Relaxed structures from a DFT study of these cases:
- tetrakis(dimethylamido)hafnium adsorbed on a full inhibitor layer of bis(dimethylamino)dimethylsilane (bound by SiMe2(NMe2)2 + H* → SiC4H12N* + C2H7N; 1.7 per nm²) on amorphous HfO2 with 6.7 OH per nm²
- the reaction Hf(NMe2)4 → HfC8H24N4(H)* (in which the surface's O-H bond parts, with what it took from the surface in brackets; Hf(NMe2)4 = tetrakis(dimethylamido)hafnium) at a full inhibitor layer of bis(dimethylamino)dimethylsilane (bound by SiMe2(NMe2)2 + H* → SiC4H12N* + C2H7N; 1.7 per nm²) on amorphous HfO2 with 6.7 OH per nm²
- the reaction O-H* + Hf(NMe2)4 → O-Hf(NMe2)3* + HNMe2 (Hf(NMe2)4 = tetrakis(dimethylamido)hafnium) at a full inhibitor layer of bis(dimethylamino)dimethylsilane (bound by SiMe2(NMe2)2 + H* → SiC4H12N* + C2H7N; 1.7 per nm²) on amorphous HfO2 with 6.7 OH per nm²
- the reaction O-[C4H12NSi]* + Hf(NMe2)4 → O-Hf(NMe2)3* + [C4H12NSi]NMe2 (Hf(NMe2)4 = tetrakis(dimethylamido)hafnium) at a full inhibitor layer of bis(dimethylamino)dimethylsilane (bound by SiMe2(NMe2)2 + H* → SiC4H12N* + C2H7N; 1.7 per nm²) on amorphous HfO2 with 6.7 OH per nm²
- tetrakis(dimethylamido)hafnium adsorbed on a full inhibitor layer of bis(dimethylamino)dimethylsilane (bound by SiMe2(NMe2)2 + H* → SiC4H12N* + C2H7N; 1.7 per nm²), less one molecule per cell, on amorphous HfO2 with 6.7 OH per nm²
- the reaction O-H* + Hf(NMe2)4 → O-Hf(NMe2)3* + HNMe2 (Hf(NMe2)4 = tetrakis(dimethylamido)hafnium) at a full inhibitor layer of bis(dimethylamino)dimethylsilane (bound by SiMe2(NMe2)2 + H* → SiC4H12N* + C2H7N; 1.7 per nm²), less one molecule per cell, on amorphous HfO2 with 6.7 OH per nm²
- the reaction Hf(NMe2)4 → HfC8H24N4(H)* (in which the surface's O-H bond parts, with what it took from the surface in brackets; Hf(NMe2)4 = tetrakis(dimethylamido)hafnium) at a full inhibitor layer of bis(dimethylamino)dimethylsilane (bound by SiMe2(NMe2)2 + H* → SiC4H12N* + C2H7N; 1.7 per nm²), less one molecule per cell, on amorphous HfO2 with 6.7 OH per nm²
- the reaction O-[C4H12NSi]* + Hf(NMe2)4 → O-Hf(NMe2)3* + [C4H12NSi]NMe2 (Hf(NMe2)4 = tetrakis(dimethylamido)hafnium) at a full inhibitor layer of bis(dimethylamino)dimethylsilane (bound by SiMe2(NMe2)2 + H* → SiC4H12N* + C2H7N; 1.7 per nm²), less one molecule per cell, on amorphous HfO2 with 6.7 OH per nm²

They can include metastable forms and reference structures, such as a clean host or a free molecule. Learned potentials proposed many of the starting structures, and made any amorphous part.

A slab (C16H60Hf29N6O63Si2), relaxed in r2SCAN+rVV10 with the first 49 atoms held:
176
Lattice="11.0452 0 0 -0.3012 10.8186 0 0 0 32.5" pbc="T T F"
H 3.936 6.808 6
O 4.147 7.473 6.655
H 0.503 1.544 7.021
H 2.618 3.776 7.005
O 1.034 0.885 7.479
O 1.971 3.436 7.627
H 6.892 8.544 7.691
O 1.544 9.102 7.869
O 9.528 8.735 8.066
Hf 3.057 7.979 8.209
H 4.377 10.627 8.22
O 2.018 6.307 8.3
O 4.565 9.685 8.312
O 6.901 8.257 8.61
Hf -0.088 9.996 8.559
O 10.165 4.413 8.75
Hf 2.333 1.742 8.914
O 4.261 1.958 8.916
Hf 1.026 4.792 8.981
H 6.879 6.044 8.958
O 9.872 0.572 9.287
O 6.962 5.309 9.578
O 7.571 2.533 9.751
Hf 8.725 8.243 9.782
O 1.72 0.124 9.932
Hf 5.617 9.168 10.042
O 1.548 3.061 10.13
Hf 8.717 4.309 10.109
O 3.958 7.954 10.117
Hf 5.618 2.347 10.356
O 9.403 6.454 10.389
O 10.53 9.066 10.431
O 5.564 0.263 10.567
Hf 8.797 1.012 10.78
O 7.66 9.826 10.836
O 0.983 5.385 10.872
O 5.046 4.194 10.951
O 6.887 7.56 10.973
O 9.74 2.813 11.216
Hf 6.206 5.764 11.69
O 1.466 8.172 11.661
Hf 0.733 10.249 11.7
Hf -0.152 6.857 11.828
Hf 0.517 3.438 11.92
O 7.726 4.499 11.956
O 4.279 2.079 12.061
O 6.846 1.814 12.203
Hf 3.387 7.977 12.179
O 5.192 9.052 12.168
O 9.962 0.167 12.264
O 0.988 1.481 12.345
O 4.176 6.114 12.338
O 2.792 10.18 12.547
Hf 5.152 0.299 12.633
O 10.291 5.034 12.593
Hf 7.382 8.697 12.743
Hf 4.036 3.988 12.801
O 9.407 8.099 12.788
O 2.082 3.913 13.151
O 6.744 6.888 13.468
O 6.693 10.46 13.484
Hf 7.485 3.135 13.602
O 5.794 4.273 13.62
O 0.458 9.909 13.729
O 0.389 6.87 13.905
Hf 10.795 1.064 13.991
O -0.062 3.153 14.224
O 3.031 8.12 14.238
O 8.868 1.736 14.263
O 4.434 0.128 14.527
Hf 10.239 5.153 14.577
Hf 10.164 8.599 14.739
O 8.291 4.706 14.82
O 7.942 8.764 14.838
Hf 2.257 10.085 14.761
H 5.79 4.908 14.935
O 3.221 5.202 15.02
Hf 7.916 0.141 15.131
O 1.57 1.219 15.086
O 6.565 1.872 15.076
O 3.885 2.83 15.125
Hf 1.874 3.321 15.138
Hf 7.448 6.697 15.372
Hf 1.952 6.794 15.356
O 9.632 10.521 15.392
O 9.482 6.844 15.611
O 0.762 5.048 15.815
O 1.004 8.615 15.844
O 5.874 5.361 15.854
Hf 4.912 1.372 16.05
O 6.256 10.727 16.704
Hf 4.188 4.74 16.829
O 3.114 10.699 16.768
O 6.778 7.622 17.029
H 6.181 9.79 16.964
O 2.986 6.56 17.143
O 2.381 3.602 17.228
O 5.032 2.87 17.485
H 1.683 4.173 17.575
H 6.186 7.125 17.61
H 0.586 0.456 17.788
H 3.095 7.329 17.763
H 0.215 9.525 17.937
H -0.107 6.878 18.023
H 7.53 4.436 18.052
H 9.862 5.49 18.108
H 8.067 2.781 18.346
H 5.565 2.965 18.345
Si 2.514 10.398 18.272
C 0.662 10.423 18.361
H 9.245 7.094 18.509
H 5.116 9.438 18.536
O 4.945 5.418 18.58
C 10.114 6.438 18.607
C 7.731 3.702 18.836
N 3.115 8.825 18.814
H 3.067 1.865 19.16
C 4.518 8.85 19.23
H 4.918 7.833 19.25
C 3.463 0.886 19.441
H 9.29 9.142 19.356
H 0.337 10.539 19.4
H 4.552 0.958 19.451
H 8.547 4.078 19.469
H 1.363 5.486 19.497
H 1.288 8.041 19.527
N 6.511 3.446 19.604
H 7.549 9.344 19.584
H 0.122 4.238 19.742
C 2.314 8.19 19.86
Si 5.556 4.889 19.984
N 10.479 6.224 19.993
H 7.348 6.578 19.958
H 7.002 1.462 20.093
C 0.475 5.222 20.095
H 2.735 7.206 20.095
C 8.532 9.511 20.053
H 8.681 10.599 20.14
H 4.642 9.287 20.233
H 3.136 0.661 20.462
C 6.719 2.395 20.594
C 6.651 6.201 20.714
H 3.616 3.561 20.781
H 2.296 8.772 20.791
H 0.808 5.092 21.131
H 6.075 7.056 21.076
H 5.802 2.211 21.154
C 4.211 4.391 21.17
H 7.518 2.645 21.305
H 3.538 5.24 21.318
N 8.635 8.854 21.34
H 7.234 5.824 21.559
Hf 9.934 7.324 21.636
H 9.287 4.281 21.884
H 6.635 9.251 21.903
H 4.598 4.107 22.151
C 7.664 9.361 22.281
H -0.123 10.208 22.351
H 1.633 9.978 22.469
H 7.821 10.432 22.485
N 0.466 8.21 22.596
H 2.502 7.653 22.841
C 0.657 9.622 22.841
C 9.141 4.582 22.925
N 9.359 6.002 23.079
H 1.321 6.354 23.098
H 8.119 4.288 23.217
C 1.498 7.425 23.237
H 7.725 8.825 23.232
H 9.832 3.992 23.548
H 0.632 9.854 23.918
H 1.532 7.612 24.322
C 9.209 6.421 24.456
H 9.448 7.483 24.564
H 8.183 6.267 24.825
H 9.882 5.863 25.125

A slab (C16H60Hf29N6O63Si2), relaxed in r2SCAN+rVV10 with the first 49 atoms held:
176
Lattice="11.0452 0 0 -0.3012 10.8186 0 0 0 32.5" pbc="T T F"
H 3.936 6.808 6
O 4.147 7.473 6.655
H 0.503 1.544 7.021
H 2.618 3.776 7.005
O 1.034 0.885 7.479
O 1.971 3.436 7.627
H 6.892 8.544 7.691
O 1.544 9.102 7.869
O 9.528 8.735 8.066
Hf 3.057 7.979 8.209
H 4.377 10.627 8.22
O 2.018 6.307 8.3
O 4.565 9.685 8.312
O 6.901 8.257 8.61
Hf -0.088 9.996 8.559
O 10.165 4.413 8.75
Hf 2.333 1.742 8.914
O 4.261 1.958 8.916
Hf 1.026 4.792 8.981
H 6.879 6.044 8.958
O 9.872 0.572 9.287
O 6.962 5.309 9.578
O 7.571 2.533 9.751
Hf 8.725 8.243 9.782
O 1.72 0.124 9.932
Hf 5.617 9.168 10.042
O 1.548 3.061 10.13
Hf 8.717 4.309 10.109
O 3.958 7.954 10.117
Hf 5.618 2.347 10.356
O 9.403 6.454 10.389
O 10.53 9.066 10.431
O 5.564 0.263 10.567
Hf 8.797 1.012 10.78
O 7.66 9.826 10.836
O 0.983 5.385 10.872
O 5.046 4.194 10.951
O 6.887 7.56 10.973
O 9.74 2.813 11.216
Hf 6.206 5.764 11.69
O 1.466 8.172 11.661
Hf 0.733 10.249 11.7
Hf -0.152 6.857 11.828
Hf 0.517 3.438 11.92
O 7.726 4.499 11.956
O 4.279 2.079 12.061
O 6.846 1.814 12.203
Hf 3.387 7.977 12.179
O 5.192 9.052 12.168
O 9.963 0.168 12.264
O 0.99 1.482 12.348
O 4.177 6.116 12.339
O 2.792 10.181 12.549
Hf 5.155 0.301 12.632
O 10.293 5.035 12.597
Hf 7.383 8.7 12.742
Hf 4.036 3.984 12.802
O 9.407 8.1 12.789
O 2.08 3.923 13.15
O 6.748 6.891 13.468
O 6.692 10.461 13.49
Hf 7.491 3.136 13.601
O 5.799 4.275 13.608
O 0.458 9.909 13.731
O 0.381 6.873 13.909
Hf 10.794 1.062 13.994
O -0.063 3.152 14.226
O 3.027 8.123 14.238
O 8.866 1.73 14.265
O 4.435 0.141 14.523
Hf 10.233 5.153 14.582
Hf 10.161 8.598 14.743
O 8.29 4.706 14.819
O 7.944 8.768 14.839
Hf 2.263 10.089 14.757
H 5.799 4.91 14.905
O 3.222 5.216 15.013
Hf 7.911 0.14 15.141
O 1.576 1.219 15.086
O 6.569 1.879 15.081
O 3.889 2.835 15.096
Hf 1.877 3.322 15.132
Hf 1.94 6.799 15.349
Hf 7.44 6.714 15.377
O 9.63 10.52 15.399
O 9.478 6.845 15.628
O 0.759 5.045 15.817
O 5.876 5.364 15.826
O 1 8.618 15.852
Hf 4.912 1.385 16.048
O 6.242 10.745 16.715
Hf 4.194 4.772 16.812
O 3.142 10.689 16.762
O 6.711 7.649 17.002
H 6.139 9.818 16.998
O 2.955 6.551 17.146
O 2.399 3.61 17.215
O 5.022 2.899 17.482
H 1.697 4.19 17.54
H 6.123 7.142 17.58
H 0.118 10.08 17.58
H 3.021 7.334 17.749
H 0.788 0.961 17.804
H 7.573 4.431 17.805
H 7.942 2.729 18.053
Si 2.472 10.455 18.248
C 0.653 10.781 18.218
H 5.582 3.018 18.315
O 5.036 5.519 18.495
C 7.782 3.682 18.572
H 9.03 0.61 18.753
N 2.775 8.803 18.816
H 0.042 3.816 18.932
H 0.773 8.159 18.896
H 9.041 9.692 18.872
H 4.858 9.087 18.988
H 8.708 3.944 19.096
H 3.342 1.852 19.169
H 0.227 10.742 19.225
H 7.503 10.345 19.442
C 8.583 10.55 19.384
H 4.66 0.728 19.516
C 3.572 0.822 19.453
H 0.915 2.397 19.527
N 6.643 3.569 19.487
C 1.672 8.137 19.514
C 4.036 8.621 19.537
H 7.671 6.663 19.602
H 4.261 7.554 19.614
H 1.931 7.087 19.691
C 0.519 3.373 19.823
Si 5.786 5.067 19.856
H 7.168 1.636 20.116
H 1.382 4.009 20.082
C 6.966 6.406 20.398
H 3.158 0.646 20.451
C 6.892 2.602 20.549
H 1.443 8.594 20.488
H 9.758 5.156 20.599
H 4.013 9.048 20.552
H 6.423 7.32 20.653
N 9.153 10.763 20.695
N 10.63 3.253 20.922
H 3.922 3.822 20.901
H 5.992 2.455 21.148
H 9.58 8.721 21.127
H 7.708 2.911 21.217
C 4.54 4.678 21.188
H 3.874 5.536 21.32
H 7.54 6.105 21.279
C 10.209 4.551 21.4
C 9.02 9.58 21.528
H 7.97 9.269 21.631
Hf 10.364 1.417 21.769
H 0.015 5.133 21.793
H 9.472 4.446 22.199
H 4.995 4.459 22.157
H 2.339 10.18 22.315
H 3.109 1.763 22.437
N 1.179 0.886 22.46
H 0.672 9.612 22.458
H 9.393 9.769 22.546
H 1.769 2.903 22.613
H 7.476 0.708 22.772
C 1.367 10.386 22.791
C 2.117 1.905 22.895
N 9.177 1.771 23.38
C 7.842 1.277 23.629
H 7.133 2.101 23.809
H 1.513 10.262 23.876
H 2.262 1.89 23.987
H 10.711 2.876 24.304
H 7.806 0.623 24.513
C 9.699 2.511 24.51
H 9.075 3.388 24.743
H 9.75 1.894 25.42

A slab (C16H60Hf29N6O63Si2), relaxed in r2SCAN+rVV10 with the first 49 atoms held:
176
Lattice="11.0452 0 0 -0.3012 10.8186 0 0 0 32.5" pbc="T T F"
H 3.936 6.808 6
O 4.147 7.473 6.655
H 0.503 1.544 7.021
H 2.618 3.776 7.005
O 1.034 0.885 7.479
O 1.971 3.436 7.627
H 6.892 8.544 7.691
O 1.544 9.102 7.869
O 9.528 8.735 8.066
Hf 3.057 7.979 8.209
H 4.377 10.627 8.22
O 2.018 6.307 8.3
O 4.565 9.685 8.312
O 6.901 8.257 8.61
Hf -0.088 9.996 8.559
O 10.165 4.413 8.75
Hf 2.333 1.742 8.914
O 4.261 1.958 8.916
Hf 1.026 4.792 8.981
H 6.879 6.044 8.958
O 9.872 0.572 9.287
O 6.962 5.309 9.578
O 7.571 2.533 9.751
Hf 8.725 8.243 9.782
O 1.72 0.124 9.932
Hf 5.617 9.168 10.042
O 1.548 3.061 10.13
Hf 8.717 4.309 10.109
O 3.958 7.954 10.117
Hf 5.618 2.347 10.356
O 9.403 6.454 10.389
O 10.53 9.066 10.431
O 5.564 0.263 10.567
Hf 8.797 1.012 10.78
O 7.66 9.826 10.836
O 0.983 5.385 10.872
O 5.046 4.194 10.951
O 6.887 7.56 10.973
O 9.74 2.813 11.216
Hf 6.206 5.764 11.69
O 1.466 8.172 11.661
Hf 0.733 10.249 11.7
Hf -0.152 6.857 11.828
Hf 0.517 3.438 11.92
O 7.726 4.499 11.956
O 4.279 2.079 12.061
O 6.846 1.814 12.203
Hf 3.387 7.977 12.179
O 5.192 9.052 12.168
O 9.966 0.171 12.262
O 0.994 1.486 12.348
O 4.178 6.116 12.34
O 2.789 10.181 12.546
Hf 5.157 0.3 12.631
O 10.29 5.037 12.595
Hf 7.383 8.696 12.743
Hf 4.039 3.977 12.81
O 9.408 8.102 12.79
O 2.079 3.944 13.15
O 6.747 6.89 13.47
O 6.698 10.462 13.481
Hf 7.487 3.143 13.599
O 5.8 4.286 13.619
O 0.455 9.91 13.729
O 0.386 6.873 13.91
Hf 10.794 1.066 13.991
O -0.06 3.156 14.221
O 3.024 8.119 14.239
O 8.868 1.741 14.265
O 4.443 0.105 14.523
Hf 10.237 5.157 14.58
Hf 10.161 8.603 14.742
O 8.291 4.709 14.826
O 7.941 8.768 14.841
Hf 2.258 10.082 14.756
H 5.787 4.915 14.942
O 3.876 2.813 15.035
O 3.222 5.215 15.046
Hf 7.912 0.147 15.13
O 1.566 1.221 15.089
O 6.561 1.879 15.062
Hf 1.876 3.324 15.128
Hf 7.447 6.705 15.378
Hf 1.942 6.8 15.362
O 9.628 10.526 15.391
O 9.482 6.848 15.617
O 0.758 5.048 15.822
O 5.87 5.37 15.859
O 1.002 8.624 15.85
Hf 4.897 1.388 16.019
O 6.249 10.756 16.704
O 3.119 10.707 16.758
Hf 4.183 4.786 16.852
O 6.775 7.63 17.033
H 6.164 9.824 16.974
O 2.399 3.599 17.215
O 2.967 6.583 17.166
O 5.013 2.896 17.447
H 0.62 0.482 17.543
H 1.686 4.161 17.548
H 6.198 7.137 17.63
H 3.035 7.357 17.788
H 7.55 4.478 17.98
H 0.133 9.614 17.989
H 9.718 5.738 18.145
H -0.106 7.001 18.134
H 8.061 2.801 18.172
H 5.582 2.985 18.286
Si 2.478 10.437 18.251
C 0.625 10.544 18.271
H 5.05 9.362 18.511
O 4.969 5.436 18.598
C 7.762 3.702 18.72
C 10.101 6.592 18.723
H 9.31 7.346 18.752
N 3.026 8.854 18.828
H 3.054 1.898 19.136
C 4.432 8.837 19.238
H 0.577 0.044 19.256
H 8.605 4.029 19.343
H 4.786 7.805 19.302
C 3.438 0.916 19.422
H 4.528 0.975 19.432
H 1.36 5.459 19.423
N 6.563 3.431 19.516
H 0.068 4.24 19.488
H 1.172 8.168 19.566
H 6.993 1.404 19.872
C 2.205 8.275 19.892
H 8.468 9.627 19.934
Si 5.618 4.86 19.969
C 0.465 5.142 19.984
H 7.42 6.547 19.985
N 10.512 6.191 20.053
H 2.579 7.276 20.143
H 10.15 9.192 20.247
H 4.581 9.315 20.22
H 3.107 0.698 20.443
C 6.775 2.32 20.437
C 6.712 6.157 20.722
C 9.224 9.536 20.731
H 3.704 3.49 20.759
H 2.223 8.87 20.816
H 5.881 2.143 21.034
H 0.795 4.836 20.983
H 7.618 2.497 21.116
H 6.122 7.002 21.085
H 9.431 10.547 21.119
C 4.292 4.32 21.158
H 3.612 5.161 21.321
H 7.285 5.771 21.57
H 9.285 4.023 21.723
N 8.821 8.619 21.776
H 6.788 9.183 21.783
Hf 10.099 7.058 21.865
H 4.688 4.024 22.133
C 7.637 9.05 22.472
H 2.768 7.255 22.729
C 9.167 4.201 22.794
N 0.716 7.792 22.814
H 1.636 5.9 22.878
H 1.857 9.578 22.881
H 0.098 9.79 22.987
H 7.794 10.015 22.979
H 8.133 3.933 23.066
N 9.466 5.577 23.111
C 1.818 6.934 23.188
H 7.345 8.314 23.224
H 9.829 3.503 23.331
C 0.927 9.143 23.283
H 1.974 6.924 24.278
H 1.011 9.183 24.381
C 9.351 5.845 24.53
H 9.615 6.884 24.75
H 8.327 5.676 24.896
H 10.021 5.202 25.122

A slab (C8H36Hf28N2O63Si2), relaxed in r2SCAN+rVV10 with the first 49 atoms held:
139
Lattice="11.0452 0 0 -0.3012 10.8186 0 0 0 30" pbc="T T F"
H 3.936 6.808 6
O 4.147 7.473 6.655
H 0.503 1.544 7.021
H 2.618 3.776 7.005
O 1.034 0.885 7.479
O 1.971 3.436 7.627
H 6.892 8.544 7.691
O 1.544 9.102 7.87
O 9.528 8.735 8.066
Hf 3.057 7.979 8.209
H 4.377 10.627 8.22
O 2.018 6.307 8.3
O 4.565 9.685 8.312
O 6.901 8.257 8.61
Hf -0.088 9.996 8.559
O 10.165 4.413 8.75
Hf 2.333 1.742 8.914
O 4.261 1.958 8.916
Hf 1.026 4.792 8.981
H 6.879 6.044 8.958
O 9.872 0.572 9.287
O 6.962 5.309 9.578
O 7.571 2.533 9.751
Hf 8.725 8.243 9.782
O 1.72 0.124 9.932
Hf 5.617 9.168 10.042
O 1.548 3.061 10.13
Hf 8.717 4.309 10.109
O 3.958 7.954 10.117
Hf 5.618 2.347 10.356
O 9.403 6.454 10.389
O 10.53 9.066 10.431
O 5.564 0.263 10.567
Hf 8.797 1.012 10.78
O 7.66 9.826 10.836
O 0.983 5.385 10.872
O 5.046 4.194 10.951
O 6.887 7.56 10.973
O 9.74 2.813 11.216
Hf 6.206 5.764 11.69
O 1.466 8.172 11.661
Hf 0.733 10.249 11.7
Hf -0.152 6.857 11.828
Hf 0.517 3.438 11.92
O 7.726 4.499 11.956
O 4.279 2.079 12.061
O 6.846 1.814 12.203
Hf 3.387 7.977 12.179
O 5.192 9.052 12.168
O 9.963 0.169 12.265
O 0.991 1.484 12.349
O 4.177 6.116 12.339
O 2.792 10.182 12.546
Hf 5.15 0.298 12.633
O 10.294 5.037 12.598
Hf 7.384 8.703 12.738
Hf 4.036 3.981 12.803
O 9.409 8.099 12.789
O 2.079 3.931 13.153
O 6.747 6.894 13.463
O 6.691 10.463 13.486
Hf 7.491 3.137 13.598
O 5.8 4.279 13.607
O 0.458 9.909 13.732
O 0.385 6.875 13.913
Hf 10.795 1.064 13.995
O -0.061 3.154 14.229
O 3.024 8.122 14.239
O 8.867 1.734 14.267
O 4.436 0.122 14.528
Hf 10.236 5.156 14.584
Hf 10.162 8.599 14.743
O 8.291 4.708 14.815
O 7.947 8.771 14.832
Hf 2.256 10.087 14.766
H 5.795 4.911 14.901
O 3.226 5.218 15.03
Hf 7.91 0.142 15.135
O 1.573 1.22 15.088
O 6.565 1.879 15.072
O 3.884 2.826 15.072
Hf 1.879 3.324 15.133
Hf 7.439 6.717 15.367
Hf 1.944 6.801 15.359
O 9.629 10.522 15.396
O 9.475 6.847 15.626
O 0.762 5.047 15.823
O 5.876 5.366 15.823
O 1.003 8.622 15.857
Hf 4.905 1.386 16.037
O 6.241 10.748 16.708
Hf 4.203 4.78 16.827
O 3.122 10.709 16.777
O 6.692 7.668 16.973
H 6.143 9.816 16.978
O 2.411 3.607 17.219
O 2.977 6.567 17.159
O 5.04 2.904 17.462
H 1.704 4.178 17.549
H 7.61 4.475 17.507
H 6.107 7.163 17.556
H 0.116 10.023 17.706
H 8.186 2.837 17.77
H 3.032 7.351 17.764
H 0.763 0.916 17.929
H 5.713 3.028 18.211
C 7.946 3.779 18.277
Si 2.495 10.461 18.28
C 0.661 10.735 18.325
O 5.092 5.49 18.508
H 8.866 4.166 18.736
N 2.887 8.822 18.833
H 4.967 9.18 18.769
H 3.29 1.869 19.224
H 0.921 8.178 19.213
N 6.879 3.564 19.257
H 7.781 6.702 19.343
H 0.275 10.692 19.347
H 4.693 0.82 19.438
C 4.229 8.687 19.406
C 3.601 0.849 19.463
H 4.501 7.63 19.465
H 7.508 1.617 19.723
C 1.897 8.175 19.696
Si 6.005 5.021 19.762
H 2.188 7.132 19.866
C 7.254 2.551 20.236
C 7.219 6.36 20.216
H 4.302 9.123 20.414
H 3.289 0.625 20.488
H 6.709 7.232 20.633
H 1.806 8.659 20.68
H 8.127 2.847 20.836
H 6.423 2.349 20.911
H 4.301 3.694 20.972
H 7.934 6.007 20.965
C 4.931 4.554 21.209
H 4.269 5.392 21.444
H 5.502 4.324 22.111

A slab (C16H60Hf29N6O63Si2), relaxed in r2SCAN+rVV10 with the first 49 atoms held:
176
Lattice="11.0452 0 0 -0.3012 10.8186 0 0 0 32.5" pbc="T T F"
H 3.936 6.808 6
O 4.147 7.473 6.655
H 0.503 1.544 7.021
H 2.618 3.776 7.005
O 1.034 0.885 7.479
O 1.971 3.436 7.627
H 6.892 8.544 7.691
O 1.544 9.102 7.869
O 9.528 8.735 8.066
Hf 3.057 7.979 8.209
H 4.377 10.627 8.22
O 2.018 6.307 8.3
O 4.565 9.685 8.312
O 6.901 8.257 8.61
Hf -0.088 9.996 8.559
O 10.165 4.413 8.75
Hf 2.333 1.742 8.914
O 4.261 1.958 8.916
Hf 1.026 4.792 8.981
H 6.879 6.044 8.958
O 9.872 0.572 9.287
O 6.962 5.309 9.578
O 7.571 2.533 9.751
Hf 8.725 8.243 9.782
O 1.72 0.124 9.932
Hf 5.617 9.168 10.042
O 1.548 3.061 10.13
Hf 8.717 4.309 10.109
O 3.958 7.954 10.117
Hf 5.618 2.347 10.356
O 9.403 6.454 10.389
O 10.53 9.066 10.431
O 5.564 0.263 10.567
Hf 8.797 1.012 10.78
O 7.66 9.826 10.836
O 0.983 5.385 10.872
O 5.046 4.194 10.951
O 6.887 7.56 10.973
O 9.74 2.813 11.216
Hf 6.206 5.764 11.69
O 1.466 8.172 11.661
Hf 0.733 10.249 11.7
Hf -0.152 6.857 11.828
Hf 0.517 3.438 11.92
O 7.726 4.499 11.956
O 4.279 2.079 12.061
O 6.846 1.814 12.203
Hf 3.387 7.977 12.179
O 5.192 9.052 12.168
O 9.982 0.192 12.254
O 1.015 1.497 12.364
O 4.174 6.133 12.357
Hf 5.194 0.314 12.637
O 10.275 5.042 12.591
O 2.777 10.188 12.576
Hf 4.034 3.946 12.809
O 9.395 8.119 12.842
Hf 7.361 8.637 12.786
O 2.054 4.067 13.14
O 6.78 6.855 13.487
O 6.731 10.441 13.504
Hf 7.447 3.189 13.584
O 5.784 4.347 13.624
O 0.442 9.911 13.729
O 0.409 6.856 13.895
Hf 10.769 1.068 13.985
O -0.058 3.15 14.183
O 3.021 8.103 14.249
O 8.841 1.775 14.303
O 4.487 0.074 14.527
Hf 10.256 5.148 14.577
O 3.814 2.738 14.657
Hf 2.26 10.096 14.729
O 8.285 4.75 14.839
Hf 10.161 8.617 14.761
O 6.485 1.903 14.961
H 5.536 5.256 15.005
O 7.862 8.708 15.003
O 1.538 1.207 15.097
Hf 1.87 3.323 15.067
Hf 7.864 0.2 15.154
O 3.191 5.156 15.213
Hf 1.919 6.804 15.347
O 9.576 10.526 15.363
Hf 7.541 6.657 15.513
O 9.589 6.841 15.622
O 0.769 4.989 15.825
O 0.995 8.639 15.847
Hf 4.78 1.545 15.903
O 5.689 5.683 15.899
O 3.151 10.803 16.705
O 6.513 0.231 16.768
O 2.759 3.263 17.049
H 8.03 4.041 16.975
Hf 4.1 4.971 17.029
O 5.33 3.206 17.167
H 6.284 3.352 17.177
O 2.938 6.744 17.155
H 4.81 8.723 17.192
H 9.459 3.077 17.324
H 6.017 10.269 17.293
O 7.481 6.744 17.507
H 9.232 8.986 17.639
C 8.54 3.504 17.776
H 2.876 7.509 17.802
H 2.271 3.134 17.87
H 0.157 6.007 18.03
H 0.971 0.879 18.085
H 7.928 2.629 18.079
H 0.472 9.957 18.053
H 8.502 10.549 18.105
H 0.725 7.662 18.3
C 4.697 8.631 18.276
Si 2.804 10.543 18.274
H 4.983 7.611 18.549
C 8.878 9.586 18.477
H 7.092 8.666 18.59
C 0.996 10.767 18.561
N 3.317 8.895 18.668
C 0.4 6.739 18.805
H 5.385 9.311 18.797
N 8.829 4.368 18.887
H 4.199 1.878 18.979
O 4.03 5.056 19.052
H 9.716 9.789 19.136
Hf 8.396 6.378 19.239
N 7.865 8.843 19.223
H 5.217 0.502 19.312
C 4.177 0.84 19.31
H 1.271 6.357 19.358
H 1.211 3.992 19.528
H 2.09 2.44 19.612
H 10.289 2.995 19.556
H 0.703 10.799 19.612
H 6.191 3.841 19.706
N 10.31 6.965 19.664
C 9.441 3.584 19.94
C 1.924 3.398 20.109
C 3.144 8.557 20.082
H 7.099 10.632 20.098
H 3.303 7.488 20.213
H 3.841 0.857 20.35
H 8.735 2.864 20.385
Si 3.477 4.406 20.441
H -0.024 8.82 20.418
H 2.131 8.792 20.407
C 7.404 9.613 20.378
H 6.318 2.24 20.456
H 5.548 6.752 20.521
C 6.063 3.295 20.639
H 9.825 4.22 20.74
H 3.854 9.092 20.73
C 10.616 7.853 20.758
H 6.569 9.107 20.858
H 1.413 3.161 21.047
N 4.715 3.425 21.13
N 7.526 6.364 21.107
H 8.216 9.693 21.102
H 6.796 3.689 21.356
C 6.138 6.563 21.422
H 0.322 7.424 21.441
H 9.724 8.062 21.352
H 1.93 6.071 21.477
C 2.876 5.604 21.758
H 5.703 5.675 21.905
H 3.578 6.386 22.042
H 9.322 5.867 22.091
H 5.979 7.408 22.118
H 4.803 1.683 22.308
C 8.262 6.016 22.303
C 4.51 2.741 22.383
H 3.46 2.769 22.683
H 2.677 5.013 22.658
H 7.878 5.091 22.767
H 8.186 6.808 23.066
H 5.104 3.182 23.199
